Relaxed surfaces of CrMo3Li4Cs4O16 (P-43m)

Miller indices refer to the conventional cell with roughly a = 8.3 Å. A slab's termination, or an adsorbate's site, needn't be the most stable one. Unless it was free, the lattice is the bulk crystal's, which may come from another functional.

A (110) slab (2 Cr, 8 Cs, 8 Li, 6 Mo and 32 O atoms), relaxed in r2SCAN+rVV10 with the first 24 atoms held:
56
Lattice="8.2941 0 0 0 11.7296 0 0 0 28.0548" pbc="T T F"
Li 2.034 5.865 12.509
Li 2.034 0 12.62
O 3.127 1.497 12.571
Cs 0 2.932 12.565
Mo 4.147 2.932 12.565
O 3.127 4.368 12.558
O 3.127 7.362 12.558
Cs 0 8.797 12.565
Mo 4.147 8.797 12.565
O 3.127 10.233 12.571
O 5.167 2.926 14
O 5.167 8.804 14
O 1.01 5.865 14.055
O 0.946 0 14.159
Cr 0 0 15.497
Cs 4.147 0 15.497
O 7.348 1.338 15.497
Li 6.26 2.877 15.497
O 7.284 4.423 15.497
Mo 0 5.865 15.497
Cs 4.147 5.865 15.497
O 7.284 7.307 15.497
Li 6.26 8.853 15.497
O 7.348 10.392 15.497
O 1.421 0 8.603
O 1.167 5.865 8.755
O 7.303 1.419 9.477
O 7.303 10.311 9.477
Mo 0.054 0 9.678
Li 6.459 2.962 9.744
O 7.286 4.54 9.659
O 7.286 7.189 9.659
Li 6.459 8.768 9.744
Cs 4.183 0 9.842
Cs 4.165 5.865 9.844
Cr 8.254 5.865 9.818
O 5.116 2.923 11.075
O 5.116 8.807 11.075
O 0.692 0 11.334
O 0.615 5.865 11.33
O 0.917 0 16.874
O 5.061 2.584 16.87
O 5.061 9.146 16.87
O 0.963 5.865 16.984
Cs 8.179 2.801 18.198
Cs 8.179 8.929 18.198
Li 2.207 0 18.286
O 3.308 4.381 18.26
Li 2.324 5.865 18.275
O 3.308 7.349 18.26
Mo 4.191 2.854 18.395
Mo 4.191 8.876 18.395
O 2.968 1.581 18.619
O 2.968 10.148 18.619
O 5.401 2.894 19.638
O 5.401 8.835 19.638

A (111) slab (3 Cr, 12 Cs, 12 Li, 9 Mo and 48 O atoms), relaxed in r2SCAN+rVV10 with the first 32 atoms held:
84
Lattice="11.7296 0 0 5.8648 10.1582 0 0 0 30.7458" pbc="T T F"
Cs 2.932 1.693 12.979
Cs 8.797 1.693 12.979
Cs 5.865 6.772 12.979
Cs 11.73 6.772 12.979
Li 5.865 3.386 14.108
Li 11.73 3.322 14.198
Li 8.742 8.497 14.198
Li 14.718 8.497 14.198
O 11.73 1.545 14.827
O 5.865 1.657 14.779
O 10.233 4.242 14.79
O 13.227 4.242 14.79
O 4.368 4.25 14.779
O 7.362 4.25 14.779
O 8.79 6.74 14.79
O 14.669 6.74 14.79
O 10.287 9.333 14.79
O 13.172 9.333 14.79
O 7.203 9.386 14.827
O 16.257 9.386 14.827
Cr 0 0 15.373
Mo 5.865 0 15.373
Mo 2.932 5.079 15.373
Mo 8.797 5.079 15.373
O 0 0 17.011
O 8.804 5.083 17.134
O 14.655 5.083 17.134
O 11.73 10.15 17.134
Cs 5.865 3.386 17.767
Cs 11.73 3.386 17.767
Cs 8.797 8.465 17.767
Cs 14.662 8.465 17.767
Cs 17.365 10.026 8.666
Cs 8.505 4.91 8.811
Li 2.914 1.682 9.511
Li 11.603 6.699 9.505
O 12.949 2.396 9.608
O 11.428 4.887 9.634
O 9.946 7.454 9.634
O 8.55 10.016 9.608
Li 8.498 1.555 9.702
Li 5.596 6.582 9.702
O 15.849 7.544 9.667
O 14.458 9.953 9.667
O 10.118 2.388 9.908
O 7.057 2.561 9.92
O 5.747 4.831 9.92
O 7.127 7.569 9.908
O 4.362 2.519 10.194
Mo 11.604 3.278 10.341
O 12.999 7.505 10.272
Mo 8.641 8.411 10.341
Mo 14.511 8.378 10.47
Cr 5.74 3.314 10.565
O 11.77 3.356 12.075
O 8.791 8.515 12.075
O 5.898 3.406 12.171
O 14.85 8.574 12.171
Li 5.85 0.11 18.983
Li 3.021 5.011 18.983
O 9.883 0.715 19.198
O 5.561 8.201 19.198
Li 17.408 10.051 19.166
O 10.757 6.21 19.307
O 4.142 0.706 19.384
O 2.682 3.234 19.384
Li 9.092 5.25 19.4
O 7.094 1.395 19.476
O 4.755 5.446 19.476
O 13.44 6.213 19.561
O 12.101 8.532 19.561
O 9.166 3.425 19.732
O 7.549 6.225 19.732
O 1.319 0.762 19.818
Cr 12.037 6.95 20.031
Mo 2.82 1.628 20.134
Mo 8.737 1.742 20.083
Mo 5.877 6.695 20.083
O 11.951 6.9 21.643
O 8.701 1.374 21.779
O 3.184 1.838 21.831
O 5.541 6.848 21.779
Cs 5.918 0.03 22.127
Cs 2.984 5.11 22.127

A (100) slab (2 Cr, 8 Cs, 8 Li, 6 Mo and 32 O atoms), relaxed in r2SCAN+rVV10 with the first 28 atoms held:
56
Lattice="8.2941 0 0 0 8.2941 0 0 0 32.9682" pbc="T T F"
O 3.127 1.01 13.351
O 1.01 3.127 13.351
O 7.284 5.167 13.351
O 5.167 7.284 13.351
Cs 0 0 14.371
Mo 4.147 0 14.371
Mo 0 4.147 14.371
Cs 4.147 4.147 14.371
O 5.167 1.01 15.391
O 7.284 3.127 15.391
O 1.01 5.167 15.391
O 3.127 7.284 15.391
Li 6.26 2.034 16.484
Li 2.034 6.26 16.484
O 5.167 3.127 17.508
O 3.127 5.167 17.508
O 7.348 0.946 17.572
O 0.946 7.348 17.572
Cr 0 0 18.518
Cs 4.147 0 18.518
Cs 0 4.147 18.518
Mo 4.147 4.147 18.518
O 0.946 0.946 19.464
O 3.127 3.127 19.528
O 5.167 5.167 19.528
O 7.348 7.348 19.464
Li 2.034 2.034 20.552
Li 6.26 6.26 20.552
Li 2.008 6.286 8.369
O 3.198 5.096 8.872
O 5.225 3.069 9.349
O 0.943 7.351 9.263
O 7.342 0.952 9.453
Mo 4.116 4.179 10.098
Cr 0.023 8.271 10.291
Cs 4.496 0.231 10.403
Cs 8.063 3.798 10.403
O 3.02 3.232 11.117
O 5.062 5.274 11.117
O 0.984 0.908 11.243
O 7.386 7.31 11.243
Li 2.071 2.066 12.232
Li 6.228 6.223 12.232
O 3.265 0.857 21.413
O 7.437 5.029 21.413
O 0.896 2.779 21.849
O 5.515 7.398 21.849
Cs 0.377 7.917 22.285
Cs 3.987 4.307 22.544
Mo 4.226 0.023 22.644
Mo 8.271 4.068 22.644
O 1.111 5.112 23.44
O 3.182 7.183 23.44
O 4.877 1.204 23.817
O 7.09 3.417 23.817
Li 6.152 2.142 24.57

A (210) slab (3 Cr, 12 Cs, 12 Li, 9 Mo and 48 O atoms), relaxed in r2SCAN+rVV10 with the first 40 atoms held:
84
Lattice="8.2941 0 0 0 18.5462 0 0 0 30.1407" pbc="T T F"
O 1.01 1.399 12.682
O 7.348 6.149 12.745
O 5.167 10.667 12.673
O 3.127 15.332 12.708
Cr 0 7.418 13.168
Cs 4.147 7.418 13.168
Cs 0 16.692 13.168
Mo 4.147 16.692 13.168
O 7.348 8.688 13.591
O 3.127 18.051 13.629
O 5.167 4.17 13.663
O 1.01 13.438 13.655
Li 2.034 0.91 14.148
Li 6.26 10.148 14.078
O 0.946 6.995 14.437
O 5.167 16.244 14.532
O 3.127 2.345 14.576
O 7.284 11.614 14.567
Cs 0 3.709 15.023
Mo 4.147 3.709 15.023
Mo 0 12.982 15.023
Cs 4.147 12.982 15.023
O 3.127 5.073 15.47
O 5.167 9.72 15.514
O 7.284 14.351 15.479
O 0.946 0.423 15.608
Li 2.034 6.509 15.897
Li 6.26 15.817 15.968
O 5.167 3.249 16.382
O 3.127 7.914 16.417
O 1.01 12.526 16.391
O 7.348 17.277 16.455
Cr 0 0 16.878
Cs 4.147 0 16.878
Cs 0 9.273 16.878
Mo 4.147 9.273 16.878
O 7.348 1.269 17.301
O 3.127 10.633 17.338
O 1.01 6.02 17.364
O 5.167 15.297 17.373
O 1.234 15.03 8.815
Cs 4.58 14.03 9.058
O 7.593 13.241 9.202
O 7.016 15.816 9.56
Cr 8.221 14.663 9.681
O 5.022 11.232 9.874
O 1.119 2.239 10.024
Li 6.467 17.315 10.384
O 7.392 0.308 10.812
O 3.052 9.546 11.144
Cs 8.174 11.022 11.089
Cs 3.948 1.615 11.3
Mo 0.004 1.76 11.256
Mo 4.057 10.963 11.303
O 0.374 14.531 11.28
O 3.055 12.42 11.61
O 7.123 3.039 11.683
O 5.147 17.208 11.808
O 0.932 7.827 11.943
Li 1.982 13.901 12.024
Li 6.496 4.613 12.272
Li 2.353 12.291 17.628
Li 6.24 2.726 17.753
O 0.918 18.132 18.203
Cs 4.176 5.404 18.343
O 5.18 8.762 18.258
O 7.289 4.248 18.383
Cs 8.251 14.98 18.373
O 3.005 13.735 18.536
Mo 0.086 5.568 18.782
Mo 4.226 15.005 18.838
O 5.042 2.229 19.124
O 3.382 16.523 19.258
O 7.448 6.971 19.35
Li 2.313 17.951 19.516
Li 6.223 8.24 19.553
O 1.199 5.028 20.059
O 5.37 14.54 20.057
Cs 7.994 1.601 20.234
O 2.748 0.996 20.411
Mo 4.2 2.003 20.664
O 3.736 3.622 21.276
Li 2.251 4.533 21.398
O 5.347 1.274 21.735
